Relaxed structures: Fddd Ag2SO4(011) on Fd-3m CoCr2O4(110)

1 cell of Ag2SO4(011) on 1 of CoCr2O4(110), with [100] along [1-10]; the film is strained by +2.5% and +1.7% in the plane and −4.0% along its normal. The learned potential PET-MAD placed the film on the substrate, for up to three pairs of terminations. DFT then relaxed up to 6 Å on each side of the interface, with the rest of the substrate held and the rest of the film rigid, and the same atoms of each slab alone.

The interface (20 Ag, 14 Co, 28 Cr, 96 O and 10 S atoms), relaxed in r2SCAN+rVV10:
168
Lattice="5.8707 0 0 0 8.3025 0 0 0 53.76" pbc="T T F"
O 2.947 0.71 7.227
O 2.936 5.435 7.613
Cr 2.939 7.324 7.654
Co 2.937 2.014 8.629
O 1.422 3.236 8.941
O 4.452 3.236 8.943
Cr 1.599 5.065 9.017
Cr 4.272 5.063 9.02
O 1.546 7.075 8.984
O 4.326 7.072 8.989
Co 0 8.095 9.24
O 0.002 5.113 10.129
Cr 0.003 3.056 10.206
O 2.934 5.313 10.389
O 2.935 0.911 10.507
O 0 1.134 10.522
Cr 2.935 7.27 10.473
O 1.306 3.016 11.844
O 4.564 3.016 11.844
Co 0 6.178 11.838
Cr 1.482 1.072 11.863
Cr 4.389 1.073 11.862
Co 2.935 4.059 11.913
O 1.574 7.364 11.877
O 4.295 7.364 11.878
O 2.935 0.947 13.197
O 0 1.129 13.197
Cr 0 3.113 13.326
Cr 2.935 7.265 13.326
O 0 5.098 13.454
O 2.935 5.28 13.454
Co 0 0 14.793
Co 2.935 2.076 14.793
O 1.339 3.204 14.793
O 4.532 3.204 14.793
Cr 1.468 5.189 14.793
Cr 4.403 5.189 14.793
O 1.596 7.174 14.793
O 4.275 7.174 14.793
O 0 5.098 16.133
O 2.935 5.28 16.133
Cr 0 3.113 16.261
Cr 2.935 7.265 16.261
O 2.935 0.947 16.39
O 0 1.129 16.39
Cr 1.468 1.038 17.729
Cr 4.403 1.038 17.729
O 1.339 3.023 17.729
O 4.532 3.023 17.729
Co 2.935 4.151 17.729
Co 0 6.227 17.729
O 1.596 7.356 17.729
O 4.275 7.356 17.729
O 2.935 0.947 19.068
O 0 1.129 19.068
Cr 0 3.113 19.197
Cr 2.935 7.265 19.197
O 0 5.098 19.325
O 2.935 5.28 19.325
Co 0 0 20.664
Co 2.935 2.076 20.664
O 1.339 3.204 20.664
O 4.532 3.204 20.664
Cr 1.468 5.189 20.664
Cr 4.403 5.189 20.664
O 1.596 7.174 20.664
O 4.275 7.174 20.664
O 0 5.098 22.003
O 2.935 5.28 22.003
Cr 0 3.113 22.132
Cr 2.935 7.265 22.132
O 2.935 0.947 22.26
O 0 1.129 22.26
Cr 1.468 1.041 23.582
Cr 4.405 1.041 23.586
O 1.334 3.014 23.594
O 4.547 3.016 23.602
Co 2.937 4.128 23.615
Co 5.869 6.182 23.627
O 1.591 7.343 23.601
O 4.275 7.342 23.594
O 2.933 0.91 24.876
O 0.01 1.13 24.938
Cr 2.94 7.242 25.04
Cr 0.011 3.12 25.149
O 2.931 5.274 25.232
O 0.019 5.114 25.276
Co 0.015 8.149 26.331
Co 2.923 2.12 26.399
O 4.494 3.228 26.476
O 1.405 3.251 26.48
O 4.293 7.126 26.49
Cr 4.378 5.121 26.57
Cr 1.518 5.152 26.598
O 1.651 7.208 26.592
O 3.26 0.924 27.834
O 2.967 5.367 27.885
Cr 3.033 7.387 27.93
O 0.009 5.22 28.083
Ag 5.167 1.39 28.372
Ag 2.645 3.306 28.891
O 1.119 1.466 29.363
S 5.68 4.935 29.572
O 4.882 3.701 29.715
O 2.259 7.63 29.794
O 1.122 4.734 30.222
O 4.983 6.101 30.151
S 1.797 0.624 30.383
O 2.891 1.457 30.899
Ag 5.074 1.893 31.353
Ag 2.919 5.807 31.402
O 0.863 0.289 31.48
Ag 0.225 6.559 32.406
Ag 1.834 2.807 32.733
O 3.923 3.85 32.669
O 4.161 7.981 32.688
O 5.61 2.5 33.755
O 2.469 6.656 33.751
S 4.772 3.721 33.889
S 3.305 7.876 33.887
O 2.464 0.791 34.02
O 5.617 4.939 34.02
O 3.922 3.613 35.1
O 4.155 7.765 35.099
Ag 0.353 0.715 35.22
Ag 1.857 4.869 35.217
Ag 3.288 1.694 36.355
Ag 4.789 5.845 36.351
O 1.219 2.95 36.474
O 0.99 7.1 36.475
O 5.404 1.618 37.549
O 2.675 5.765 37.553
S 0.37 2.838 37.686
S 1.837 6.985 37.688
O 5.4 4.056 37.818
O 2.681 8.204 37.818
O 1.22 2.727 38.898
O 0.986 6.877 38.898
Ag 3.289 3.979 39.018
Ag 4.792 8.133 39.016
Ag 1.854 0.807 40.149
Ag 0.353 4.958 40.154
O 3.926 2.061 40.274
O 4.155 6.214 40.272
O 2.469 4.882 41.348
O 5.61 0.726 41.352
S 4.772 1.947 41.486
S 3.305 6.102 41.484
O 5.617 3.165 41.617
O 2.464 7.32 41.617
O 3.917 1.834 42.698
O 4.159 5.987 42.697
Ag 1.903 3.203 42.925
Ag 0.303 7.347 42.925
Ag 4.973 4.084 43.923
Ag 3.069 8.239 43.924
O 0.999 1.358 44.093
O 1.188 5.489 44.091
O 5.237 8.292 45.241
O 2.816 4.145 45.276
S 0.237 1.187 45.372
S 1.937 5.337 45.381
O 5.233 2.385 45.582
O 2.802 6.544 45.584
Ag 3.15 1.845 46.107
Ag 4.888 6.005 46.098
O 1.17 1.025 46.499
O 0.994 5.184 46.5

The strained slab of Fddd Ag2SO4(011) alone (20 Ag, 40 O and 10 S atoms), relaxed in r2SCAN+rVV10:
70
Lattice="5.8707 0 0 0 8.3025 0 0 0 30.72" pbc="T T F"
O 1.006 0.487 6.551
O 1.16 4.646 6.551
Ag 3.142 3.816 6.955
Ag 4.895 7.962 6.959
O 5.235 3.293 7.495
O 2.802 7.437 7.496
S 1.928 0.337 7.689
S 0.244 4.49 7.693
O 2.796 1.538 7.814
O 5.251 5.693 7.834
O 1.156 0.179 8.964
O 1.023 4.317 8.962
Ag 4.946 1.601 9.127
Ag 3.097 5.747 9.131
Ag 1.895 2.464 10.123
Ag 0.298 6.618 10.126
O 3.911 3.843 10.35
O 4.157 7.998 10.348
O 5.605 2.503 11.429
O 2.463 6.659 11.425
S 4.767 3.724 11.564
S 3.3 7.879 11.562
O 2.459 0.794 11.694
O 5.612 4.942 11.694
O 3.917 3.616 12.774
O 4.15 7.768 12.774
Ag 0.348 0.717 12.894
Ag 1.852 4.871 12.892
Ag 3.283 1.696 14.03
Ag 4.784 5.848 14.025
O 1.214 2.953 14.148
O 0.985 7.102 14.15
O 5.399 1.62 15.224
O 2.67 5.767 15.228
S 0.365 2.841 15.36
S 1.832 6.988 15.362
O 5.395 4.058 15.493
O 2.676 8.206 15.493
O 1.215 2.73 16.573
O 0.981 6.88 16.573
Ag 3.284 3.982 16.693
Ag 4.787 8.135 16.69
Ag 1.849 0.81 17.824
Ag 0.348 4.96 17.828
O 3.921 2.064 17.948
O 4.15 6.217 17.947
O 5.605 0.729 19.026
O 2.463 4.884 19.022
S 4.767 1.95 19.161
S 3.3 6.105 19.159
O 5.612 3.168 19.291
O 2.459 7.322 19.291
O 3.912 1.837 20.372
O 4.154 5.989 20.371
Ag 1.898 3.206 20.599
Ag 0.298 7.35 20.6
Ag 4.968 4.087 21.598
Ag 3.064 8.241 21.599
O 0.994 1.361 21.768
O 1.183 5.492 21.766
O 5.232 8.295 22.915
S 0.232 1.19 23.046
O 2.811 4.147 22.95
S 1.932 5.34 23.055
O 5.228 2.388 23.256
O 2.797 6.547 23.258
Ag 3.145 1.848 23.782
Ag 4.883 6.008 23.773
O 1.165 1.027 24.173
O 0.989 5.186 24.175
